Relaxed surfaces of La3TaO7 (Cmcm)

Miller indices refer to the conventional cell with roughly a = 11.2 Å, b = 7.6 Å, c = 7.8 Å. A slab's termination, or an adsorbate's site, needn't be the most stable one. Unless it was free, the lattice is the bulk crystal's, which may come from another functional.

A (201) slab (30 La, 70 O and 10 Ta atoms), relaxed in r2SCAN with the first 44 atoms held:
110
Lattice="7.5796 0 0 -3.7898 9.5838 0 0 0 39.5938" pbc="T T F"
O 3.603 2.084 15.869
La 0 9.239 15.915
Ta 3.79 9.239 15.915
O 0.186 6.81 15.962
La 2.26 6.176 16.842
O 6.177 3.416 16.908
O -2.387 8.218 16.895
O 0.474 1.233 17.051
O 1.402 3.833 17.208
O 2.387 8.634 17.194
La -1.53 5.874 17.261
O 3.976 5.241 18.141
O 3.603 0.382 18.234
Ta 0 2.811 18.187
La 3.79 2.811 18.187
La -2.26 9.332 19.114
O 6.177 1.79 19.167
O 1.402 6.572 19.181
O -0.474 4.39 19.324
O 1.402 2.207 19.467
O -1.402 6.989 19.48
La 1.53 9.031 19.533
O 3.603 8.397 20.413
O 3.976 3.538 20.506
Ta 0 5.968 20.46
La 3.79 5.968 20.46
La 6.05 2.905 21.386
O 1.402 4.947 21.439
O 2.387 0.145 21.453
O 0.474 7.546 21.596
O -1.402 5.363 21.739
O 5.192 0.561 21.753
La 2.26 2.603 21.805
O 0.186 1.969 22.685
Ta 0 9.124 22.732
La 3.79 9.124 22.732
O 3.603 6.695 22.778
O 5.192 3.301 23.725
La 1.53 6.061 23.658
O -1.402 8.103 23.711
O 3.316 1.118 23.868
O 2.387 3.718 24.025
O 1.402 8.519 24.011
La -2.26 5.76 24.077
O 1.211 9.494 7.906
O -1.834 9.482 8.576
La 3.454 9.243 9.006
Ta -0.068 9.137 9.151
O 3.639 7.052 9.341
O -0.422 7.235 9.325
O 5.293 3.503 10.218
La 1.613 6.214 10.197
La -2.201 5.898 10.363
O 3.47 1.051 10.499
O 2.344 3.799 10.452
O 1.461 8.66 10.464
O 0.172 0.539 11.206
Ta 3.766 2.833 11.26
O -0.191 5.296 11.399
La -0.148 2.943 11.458
O 5.354 1.948 12.399
O 2.261 6.667 12.447
La -1.617 9.506 12.391
O 4.216 4.511 12.468
O -2.482 7.134 12.477
La 2.234 9.175 12.682
O 2.557 2.257 12.774
Ta 3.807 6.052 13.592
O 0.147 8.539 13.577
O -0.167 3.636 13.682
La 0.041 6.085 13.658
La 5.279 3.009 14.53
O 1.404 0.285 14.628
O 2.423 5.064 14.644
O 5.233 5.52 14.85
O 3.363 7.676 14.754
O 6.17 0.669 14.95
La 1.546 2.735 15.005
O 0.172 0.264 24.982
La 0.055 2.694 24.983
Ta 3.811 2.704 25.023
O -0.187 5.167 24.956
La -1.565 9.2 25.934
O 5.214 1.704 26.005
O 2.344 2.054 26.207
O 4.167 4.245 26.21
O 2.345 6.457 26.182
O -2.495 6.873 26.328
La 2.268 8.911 26.29
O -0.088 3.432 27.262
La 0.035 5.834 27.305
O 0.134 8.253 27.262
Ta 3.799 5.844 27.4
O 1.081 0.117 28.013
La 5.543 2.632 28.267
O 5.951 0.25 28.398
La 1.706 2.524 28.489
O 2.303 4.931 28.451
O 5.317 5.089 28.504
O 3.662 7.229 28.816
O 3.691 1.782 29.308
La 0.141 9.112 29.5
Ta 3.749 9.413 29.62
O 0.032 6.612 29.692
O -0.024 1.679 29.967
La -2.115 6.386 30.515
O -2.255 8.738 30.542
La 2.141 6.216 30.551
O 2.288 8.583 30.686
O 3.863 5.425 31.599
